Relaxed structures: amorphous As25Sb25P15Te35

A learned potential made each cell by melting and quenching, and DFT then relaxed it at 0 K.

A cell of the glass, with its volume free (As24P14Sb24Te34), relaxed in r2SCAN+rVV10:
96
Lattice="14.193 0 0 0 14.193 0 0 0 14.193" pbc="T T T"
As 7.487 3.601 0.509
P 11.217 4.102 0.843
Sb 1.259 13.187 0.943
Te 3.948 5.09 0.972
As 0.942 2.995 1.098
Sb 13.693 9.334 1.241
As 9.906 6.102 1.293
Te 12.189 11.772 1.614
Te 8.272 9.766 1.666
Te 3.624 0.267 1.902
As 6.421 5.384 1.93
Te 13.756 1.01 2.073
Sb 13.746 4.978 2.229
Sb 7.341 12.436 2.435
Te 9.717 13.942 2.4
Te 4.051 8.237 2.587
Sb 3.049 3.13 2.829
As 10.359 3.123 2.878
Te 3.693 10.995 2.903
Te 6.302 1.856 3.134
As 12.106 8.044 3.061
P 9.047 5.056 3.275
Sb 10.807 10.317 3.85
Te 1.767 5.729 4.139
Sb 6.691 7.754 4.163
As 12.364 3.56 4.299
As 0.293 12.052 4.447
As 13.937 8.531 4.668
Sb 7.665 3.343 5.14
Sb 10.864 5.968 5.143
As 2.265 10.664 5.113
Sb 5.275 14.172 5.072
As 7.456 12.537 5.153
As 9.019 0.295 5.263
P 12.957 10.534 5.379
As 11.157 13.309 5.488
Te 9.35 8.464 5.725
Te 5.703 5.496 5.758
Te 5.574 9.916 5.906
Te 12.271 1.534 6.063
Te 2.495 2.218 6.279
Sb 0.524 4.514 6.412
Sb 0.618 13.501 6.75
Te 13.12 7.091 6.798
Sb 3.562 7.635 6.981
Te 3.241 12.23 7.049
Te 6.292 1.691 7.287
Te 9.931 4.311 7.442
As 8.671 0.689 7.818
P 11.482 13.223 7.843
As 13.286 11.668 8.094
Sb 8.396 6.565 8.219
As 2.304 5.538 8.273
Te 1.484 9.106 8.327
Sb 7.14 9.83 8.29
P 8.051 12.673 8.452
As 1.916 1.7 8.792
P 10.1 11.75 8.753
P 5.252 8.027 8.947
Te 13.64 2.703 9.191
As 3.389 3.604 9.427
Te 10.682 8.006 9.444
As 4.847 10.189 9.715
Sb 12.778 5.894 9.932
P 13.755 12.913 10.058
Te 5.079 13.903 10.091
Sb 1.327 7.01 10.307
Sb 7.393 3.324 10.394
P 5.174 6.41 10.423
P 7.293 12.792 10.523
As 7.478 5.983 10.691
Sb 1.871 12.055 10.791
P 10.558 0.247 10.903
P 10.434 12.223 10.934
Te 10.148 3.709 11.232
As 8.256 0.565 11.371
Te 8.93 9.005 11.416
P 12.877 9.734 11.365
P 12.521 11.911 11.578
Te 2.43 4.215 11.771
Sb 14.017 2.984 12.037
Sb 6.08 9.911 12.117
Te 0.982 9.907 12.39
Te 1.572 0.147 12.525
As 12.635 5.351 12.566
Te 4.552 7.531 12.58
Te 5.706 3.309 12.76
Sb 4.796 0.079 13.061
Te 11.694 0.572 13.151
Sb 11.683 8.654 13.462
As 9.958 2.585 13.616
Te 4.234 11.452 13.655
Te 7.644 14.049 13.784
Te 0.497 6.384 13.944
Sb 10.089 11.016 13.989
As 7.784 5.985 14.106

A cell of the glass, with its volume free (As25P16Sb25Te35), relaxed in r2SCAN+rVV10:
101
Lattice="14.5029 0 0 0 14.5029 0 0 0 14.5029" pbc="T T T"
Te 2.678 6.9 0.059
As 13.081 14.119 0.096
Sb 13.91 4.811 0.184
P 9.822 6.467 0.35
As 7.92 9.435 0.38
Te 4.785 2.823 0.515
Sb 6.074 7.45 0.74
Te 6.562 13.017 0.891
Te 8.929 1.725 1.332
Te 2.139 12.663 1.407
Sb 1.35 8.946 1.545
As 11.739 8.925 1.463
As 8.008 5.627 1.563
P 11.641 6.569 1.633
As 10.811 3.415 1.834
Sb 13.825 12.255 1.925
Sb 2.155 5.021 2.121
Te 10.351 12.243 2.371
As 12.728 1.963 2.52
Sb 7.768 11.095 2.544
Te 4.277 9.398 3.256
Te 0.454 6.953 3.373
Te 4.594 5.289 3.615
As 10.497 6.252 3.639
Te 2.572 1.267 3.687
Te 6.7 2.208 3.691
As 13.923 3.695 3.802
P 13.948 13.944 3.914
Sb 3.052 11.894 3.996
P 11.95 0.345 4.114
Sb 10.413 8.76 4.607
Te 0.711 10.514 4.826
Sb 8.514 0.251 4.988
As 6.397 13.075 4.968
Sb 8 4.933 5.286
Te 12.255 5.127 5.405
Sb 4.501 2.378 5.479
Sb 4.711 7.422 5.478
Sb 0.573 2.064 5.712
As 10.284 3.284 5.716
As 13.918 12.551 5.836
P 12.516 1.513 5.858
Te 10.275 12.314 6.125
Te 8.351 7.698 6.248
Te 12.599 8.62 6.384
Te 2.021 7.345 6.459
Sb 7.544 11.213 6.49
As 5.399 0.007 6.701
Te 4.453 10.745 7.011
Te 1.416 13.785 7.154
Te 6.068 4.878 7.306
As 7.549 1.223 7.359
Sb 2.4 4.256 7.611
P 10.186 2.308 7.815
P 12.011 1.049 7.938
Te 14.125 4.196 8.127
As 10.58 6.623 8.596
Sb 10.805 9.302 8.65
Sb 10.86 13.362 8.736
As 5.032 8.922 8.839
As 2.748 7.925 8.91
P 8.382 14.131 8.913
Sb 4.846 12.975 8.966
Te 2.985 1.812 9.108
As 7.399 12.052 9.058
As 0.044 13.509 9.385
As 13.967 7.078 9.558
P 2.085 10.718 9.735
Te 3.425 5.582 9.904
Te 8.317 6.488 9.986
Sb 10.136 3.465 10.169
P 12.119 5.804 10.247
Sb 0.37 1.602 10.318
Te 13.033 9.504 10.39
P 4.213 10.482 10.409
P 2.003 12.833 10.454
Te 7.278 2.934 10.616
Te 8.59 9.065 11.018
Te 11.342 1.14 11.2
Sb 8.093 0.395 11.446
As 0.893 6.746 11.61
P 1.426 9.866 11.691
P 3.505 9.087 11.995
Te 5.326 14.178 11.989
P 11.461 6.826 12.101
Te 0.821 4.21 12.213
Sb 3.993 2.268 12.283
Te 13.323 12.438 12.547
Te 10.092 11.51 12.6
As 1.455 12.08 12.609
Te 5.986 6.316 12.664
Te 1.594 0.908 12.93
P 10.335 5.2 13.113
Sb 7 11.238 13.097
As 13.525 7.018 13.242
As 10.111 8.823 13.897
As 11.714 3.466 13.983
Sb 7.21 4.014 13.959
Te 4.343 10.189 14.05
As 13.628 9.194 14.367
Sb 10.302 13.739 14.478

A cell of the glass, with its volume free (As25P14Sb25Te35), relaxed in r2SCAN+rVV10:
99
Lattice="14.5812 0 0 0 14.5812 0 0 0 14.5812" pbc="T T T"
As 6.249 11.515 0.046
Sb 10.869 12.412 0.108
P 3.517 6.285 0.154
P 8.036 3.104 0.457
Sb 6.61 8.473 0.624
P 3.276 9.491 0.594
P 9.277 1.303 0.856
Sb 10.674 6.267 1.058
P 2.175 7.683 1.273
Te 12.658 0.179 1.57
P 10.857 2.564 1.756
Te 8.068 12.198 1.845
Te 5.618 0.845 2.05
P 9.242 4.124 2.031
Te 12.242 10.718 1.958
Te 6.426 5.933 2.053
Sb 14.396 12.543 2.132
Sb 2.048 0.93 2.375
Te 9.795 8.324 2.666
Te 12.815 5.303 2.764
Sb 8.232 0.642 3.12
Te 2.52 3.689 3.124
Sb 5.078 12.865 3.304
Sb 5.252 3.613 3.598
Sb 3.382 7.859 3.558
Sb 14.087 1.434 3.671
Sb 14.191 8.295 3.692
Te 1.794 10.254 3.723
As 8.411 3.248 4.065
Sb 8.039 6.881 4.546
As 1.319 6.439 4.651
Te 2.845 14.113 4.685
Te 6.969 9.504 4.797
As 10.658 2.501 4.928
Sb 14.095 13.404 4.941
Te 11.274 13.574 5.128
Sb 11.328 5.071 5.189
Te 6.725 13.24 5.567
Sb 10.911 10.856 5.775
Te 5.356 5.683 5.883
As 5.012 1.964 6.178
As 13.51 8.098 6.33
Te 13.659 4.269 6.564
Sb 2.368 2.549 6.676
As 3.12 8.882 6.759
As 1.21 7.322 6.998
Te 9.748 7.711 6.99
Sb 2.372 11.436 7.027
As 6.583 3.68 7.064
Te 13.348 10.539 7.229
Te 9.897 2.51 7.445
Sb 7.55 9.481 7.583
Te 5.25 11.851 7.564
Te 9.262 11.781 7.893
Te 13.621 0.319 8.348
P 2.863 0.619 8.345
P 5.044 0.923 8.364
Sb 3.118 4.637 8.48
Sb 12.395 2.896 8.715
Te 4.412 8.333 8.972
Te 8.192 6.38 9.346
Sb 5.435 3.284 9.453
As 12.285 7.573 9.578
Te 1.604 11.653 9.731
Te 10.703 5.546 10.332
Te 14.577 6.452 10.255
As 6.928 12.811 10.265
P 2.419 1.215 10.393
As 1.687 3.463 10.406
Te 11.376 12.421 10.518
As 0.306 0.177 10.688
Sb 2.693 9.418 11.026
As 6.858 10.378 10.996
As 10.37 10.081 11.157
Te 9.425 2.241 11.413
As 12.659 9.212 11.426
P 4.745 13.099 11.421
Te 6.738 5.535 11.71
As 13.783 2.136 11.763
As 3.397 4.239 12.045
As 4.689 10.875 12.169
P 8.085 13.392 12.32
Sb 13.187 5.396 12.491
Te 13.103 12.449 12.733
Sb 11.591 0.989 12.916
P 7.87 11.311 12.916
Te 8.179 7.604 13.044
P 2.103 5.875 13.083
As 9.377 4.08 13.293
As 5.912 13.753 13.382
As 4.487 8.128 13.632
As 9.817 10.192 13.565
Te 3.323 2.267 13.717
Te 12.791 7.954 13.761
Te 2.603 13.203 13.846
Te 1.443 10.7 13.882
Sb 0.55 2.263 14.143
As 11.606 3.373 14.268
As 0.431 4.932 14.375

A cell of the glass, with its volume free (As25P16Sb25Te35), relaxed in r2SCAN+rVV10:
101
Lattice="14.4286 0 0 0 14.4286 0 0 0 14.4286" pbc="T T T"
Sb 3.901 2.786 0.662
Sb 11.648 11.633 0.651
Te 14.07 5.068 0.856
Sb 6.305 6.119 0.864
Te 9.289 13.16 1.043
Te 5.444 13.6 1.026
As 10.477 4.749 1.275
Te 9.455 8.943 1.339
Te 0.903 2.031 1.352
Sb 10.293 2.02 1.444
Te 1.363 13.628 1.363
As 0.755 7.365 1.494
Sb 7.441 11.013 1.748
As 13.144 8.711 1.971
As 3.436 9.833 2.025
Te 3.902 5.11 2.365
Sb 8.399 5.328 2.841
As 3.608 13.933 2.806
Te 5.559 8.563 2.863
Te 12.532 1.242 3.211
Sb 12.378 4.578 3.182
Sb 13.228 12.508 3.406
As 8.471 2.124 3.457
As 0.125 10.038 3.621
P 3.645 11.658 3.594
As 9.267 7.767 3.661
Te 11.901 7.328 4.002
Te 8.707 13.947 4.058
As 5.659 3.877 4.293
P 5.572 11.616 4.631
Te 0.897 5.281 4.766
Sb 1.801 7.915 4.896
Te 11.038 11.373 4.919
As 10.068 3.388 4.958
P 2.045 11.323 5.074
As 5.201 13.82 5.383
Te 3.595 2.665 5.498
Sb 0.673 13.549 5.464
Sb 11.226 1.108 5.822
Sb 4.637 7.829 5.785
P 7.971 6.247 5.961
Sb 13.122 9.841 6.045
P 5.988 5.248 6.188
P 6.9 3.239 6.53
As 5.054 10.356 6.516
Te 13.691 2.137 6.674
Te 7.442 14.191 6.683
P 2.98 11.282 7.015
As 8.987 4.237 7.064
As 8.453 9.867 7.357
As 3.677 13.487 7.371
Te 12.369 6.011 7.49
P 7.425 7.704 7.547
As 1.154 7.971 7.543
As 14.223 11.921 7.471
As 0.519 5.547 7.587
Sb 5.042 2.16 7.974
P 10.715 9.531 8.133
P 12.22 13.044 8.105
Te 3.588 7.947 8.56
Te 9.697 1.621 8.802
Te 4.024 4.637 8.827
Sb 5.599 12.365 8.961
P 11.183 11.392 9.314
As 8.398 6.625 9.388
As 1.042 14.055 9.368
Sb 12.789 2.222 9.451
P 9.1 12.188 9.625
P 8.002 10.254 9.684
Te 1.263 2.239 9.858
P 13.148 14.071 9.872
Te 13.949 9.364 10.013
As 9.764 8.615 10.167
Sb 6.332 0.293 10.425
Sb 12.465 6.924 10.391
Te 0.511 5.571 10.497
Te 3.675 11.179 10.685
Sb 8.258 2.888 10.942
Sb 6.258 7.068 11.105
Sb 5.251 4.297 11.39
As 12.967 11.147 11.665
As 10.757 0.043 11.766
P 9.331 12.567 11.821
Sb 2.091 13.245 11.758
Te 10.101 4.798 11.942
Te 4.084 0.833 12
P 7.517 13.681 12.472
As 0.954 2.094 12.694
Te 12.941 2.875 12.687
Sb 10.794 9.969 12.795
As 8.866 1.156 12.989
Te 2.598 4.368 13.048
Te 8.39 6.847 13.008
Sb 0.802 8.003 13.228
Te 12.09 7.514 13.423
Te 3.72 8.069 13.501
Te 6.775 10.308 13.537
Te 12.557 13.951 13.7
Te 0.261 10.729 13.779
Sb 4.077 10.978 14.07
Te 6.658 3.435 14.269

A cell of the glass, with its volume free (As25P14Sb25Te35), relaxed in r2SCAN+rVV10:
99
Lattice="14.3874 0 0 0 14.3874 0 0 0 14.3874" pbc="T T T"
Te 2.329 0.577 0.341
P 6.013 8.021 0.266
Sb 6.136 11.998 0.319
As 14.185 11.652 0.393
Te 11.247 6.426 0.804
Sb 7.363 4.189 0.913
As 12.431 0.583 1.006
Te 9.359 12.626 1.051
Sb 2.331 12.084 1.657
Sb 11.032 9.114 1.757
Te 1.023 5.689 2.117
As 6.94 9.307 2.06
Sb 0.088 1.796 2.206
Sb 9.556 0.847 2.426
Sb 12.675 12.674 2.404
Te 2.212 9.283 2.496
Te 4.995 12.478 2.845
Te 6.767 1.223 2.939
Te 9.066 5.405 2.863
P 5.198 6.444 3.006
As 8.938 8.574 3.378
Sb 13.045 5.647 3.788
Te 13.018 8.955 3.828
P 5.774 8.378 3.937
Te 0.512 13.798 3.907
Te 12.299 2.839 3.951
Te 3.228 2.962 4.004
Te 8.757 11.119 4.21
Sb 2.902 5.753 4.255
As 3.964 9.848 4.341
Te 6.675 5.064 4.528
Te 10.327 14.134 4.913
Te 3.951 14.116 5.542
As 6.898 1.45 5.555
As 11.54 8.824 6.05
As 0.49 10.65 5.984
Sb 14.368 2.467 6.073
As 2.951 8.409 6.21
Te 0.088 5.339 6.259
Sb 9.367 2.02 6.443
As 6.373 13.546 6.396
Sb 4.317 2.415 6.599
Te 10.929 6.308 6.648
Sb 8.133 6.993 6.837
Te 8.794 10.245 6.904
As 5.185 7.812 7.034
Te 13.494 12.627 6.997
As 13.663 8.974 7.412
As 2.383 10.426 7.607
P 12.538 2.732 7.869
Te 7.16 4.477 7.952
Sb 6.174 10.056 8.225
As 2.312 13.52 8.218
As 9.295 0.02 8.329
P 5.764 0.18 8.457
Te 2.04 1.805 8.472
Te 2.617 5.88 8.458
As 12.737 10.798 8.855
P 12.583 0.875 9.135
P 4.751 6.96 9.195
As 4.434 12.876 9.329
P 10.303 3.483 9.449
P 13.643 3.822 9.445
As 1.47 8.958 9.424
Te 7.849 8.227 9.585
P 7.492 0.3 9.815
As 10.479 1.215 10.155
Te 12.16 8.111 10.409
Te 8.185 4.27 10.55
Te 3.929 9.01 10.544
As 0.24 10.859 10.519
P 13.891 1.925 10.642
Sb 9.693 11.088 10.552
Sb 0.969 13.467 10.612
Te 4.47 2.527 10.723
P 11.845 4.317 10.784
Sb 1.908 5.353 11.162
As 7.558 12.727 11.211
Te 11.619 12.886 11.584
Sb 3.703 13.835 11.803
As 5.738 5.796 12.018
P 12.342 2.581 12.137
Sb 13.71 6.443 12.127
Sb 1.989 2.71 12.525
Sb 6.507 9.568 12.637
Sb 12.999 10.144 12.649
Sb 9.623 6.609 12.773
As 5.506 3.499 12.944
Sb 8.939 14.261 13.013
As 3.517 6.409 13.063
Te 9.317 9.686 13.135
Te 3.547 11.314 13.418
Te 9.495 3.484 13.582
Sb 14.186 14.016 13.584
Te 0.575 8.373 13.724
P 7.196 6.391 13.859
Te 6.284 0.429 13.988
Te 13.809 3.663 13.965
As 3.474 4.166 14.265

A cell of the glass, with its volume free (As25P16Sb25Te35), relaxed in r2SCAN+rVV10:
101
Lattice="14.6082 0 0 0 14.6082 0 0 0 14.6082" pbc="T T T"
As 4.692 2.687 0.288
Te 3.37 8.092 0.308
As 7.578 7.645 0.562
Te 13.998 9.895 0.584
Sb 14.564 5.894 0.679
Te 12.436 4.14 1.267
As 10.908 7.136 1.279
Te 5.523 13.877 1.281
Te 1.732 1.203 1.362
Sb 3.814 10.695 1.379
Sb 11.344 0.369 1.51
As 6.518 5.651 1.581
P 8.604 4.55 1.832
Te 8.168 2.133 2.135
Sb 7.71 12.264 2.145
Te 9.963 9.378 2.213
P 1.216 3.457 2.313
As 11.341 12.281 2.262
P 4.858 2.979 2.633
Te 6.135 9.931 2.715
P 0.504 12.131 2.723
P 3.205 4.397 2.764
Te 0.771 7.307 2.942
Sb 3.752 0.722 3.368
P 13.97 0.559 3.5
As 13.168 11.185 3.648
Te 2.23 10.629 3.774
P 1.095 13.842 3.957
As 0.049 2.724 4.312
Sb 7.073 6.749 4.386
Te 4.428 7.679 4.825
As 7.375 12.614 4.886
As 10.374 0.361 4.99
Te 11.658 7.349 4.954
Sb 14.047 5.928 5.099
P 12.709 0.017 5.288
Sb 3.342 5.089 5.272
Sb 6.469 0.463 5.485
As 2.092 2.104 5.493
Te 10.264 4.125 5.726
Sb 6.175 4.291 5.707
As 13.064 12.397 5.898
Te 9.725 12.642 6.016
As 0.873 12.951 6.119
Te 8.387 8.404 6.244
Sb 5.032 11.098 6.323
As 1.007 7.53 6.636
Te 4.267 13.775 6.73
P 0.956 0.684 6.937
As 10.105 1.807 7.041
As 13.346 1.406 7.1
Te 13.993 9.303 7.646
As 7.77 1.423 7.689
Sb 9.326 5.695 7.95
Sb 11.762 7.474 7.949
Te 2.631 10.432 8.001
Te 13.224 4.917 8.156
As 6.311 5.179 8.221
Sb 6.245 7.962 8.212
Te 6.869 11.183 8.51
Sb 4.157 2.089 8.611
As 3.869 4.767 8.607
As 0.964 5.956 8.573
As 1.555 1.555 9.076
Te 10.922 10.433 9.21
P 0.033 12.807 9.223
Te 12.781 14.544 9.245
Sb 8.551 14.079 9.361
Sb 3.446 8.133 9.631
As 2.038 13.909 9.954
Te 10.349 4.309 10.177
Te 5.9 13.589 10.253
As 0.731 7.64 10.397
Te 7.913 7.644 10.553
Sb 3.794 10.811 10.665
Sb 7.669 3.425 10.854
Te 12.285 7.141 10.92
Sb 8.299 10.439 11.084
Te 4.206 5.231 11.173
P 12.112 9.655 11.228
Te 4.834 1.493 11.312
Te 9.235 1.158 11.547
As 14.186 12.393 11.512
P 0.997 14.225 12.057
Te 0.843 3.335 12.296
Sb 1.373 10.476 12.314
Sb 1.739 6.051 12.37
Te 6.094 10.686 13.076
Sb 12.758 3.095 13.226
Sb 5.671 7.9 13.211
Te 10.379 9.771 13.173
P 7.464 3.792 13.457
Te 2.36 12.863 13.655
P 9.414 6.677 13.987
Te 13.367 0.479 14.129
P 5.645 4.786 14.196
As 12.807 7.754 14.315
Sb 11.995 11.96 14.312
P 9.313 4.505 14.369
Te 9.504 13.705 14.381
As 6.908 1.556 14.487
